Relaxed crystal structures

ZnNiAl4O8 (F-43m), relaxed in r2SCAN:
{"group": "F-43m", "cell": {"a": 8.08}, "sites": [["Zn", "4a", 0, 0, 0], ["Ni", "4c", 0.25, 0.25, 0.25], ["Al", "16e", 0.6251, 0.6251, 0.6251], ["O", "16e", 0.3893, 0.3893, 0.3893], ["O", "16e", 0.8607, 0.8607, 0.8607]]}

ZnNiAl4O8 (R3m), relaxed in r2SCAN:
{"group": "R3m", "cell": {"a": 5.689, "c": 14.02}, "sites": [["Zn", "3a", 0, 0, 0.122], ["Al", "3a", 0, 0, 0.878], ["Ni", "3a", 0, 0, 0.4979], ["Al", "9b", 0.4969, 0.5031, -0.0005], ["O", "3a", 0, 0, 0.2603], ["O", "3a", 0, 0, 0.7444], ["O", "9b", 0.1808, 0.8192, 0.0714], ["O", "9b", 0.8279, 0.1721, 0.9247]]}

Al2IrO6 (P321), relaxed in r2SCAN:
{"group": "P321", "cell": {"a": 8.275, "c": 4.292}, "sites": [["Ir", "1a", 0, 0, 0], ["Ir", "2d", "1/3", "2/3", 0.4964], ["Al", "3e", 0.3553, 0, 0], ["Al", "3f", 0.6903, 0, 0.5], ["O", "6g", 0.1026, 0.2266, 0.2366], ["O", "6g", 0.1067, 0.5693, 0.2576], ["O", "6g", 0.2169, 0.4405, 0.7364]]}
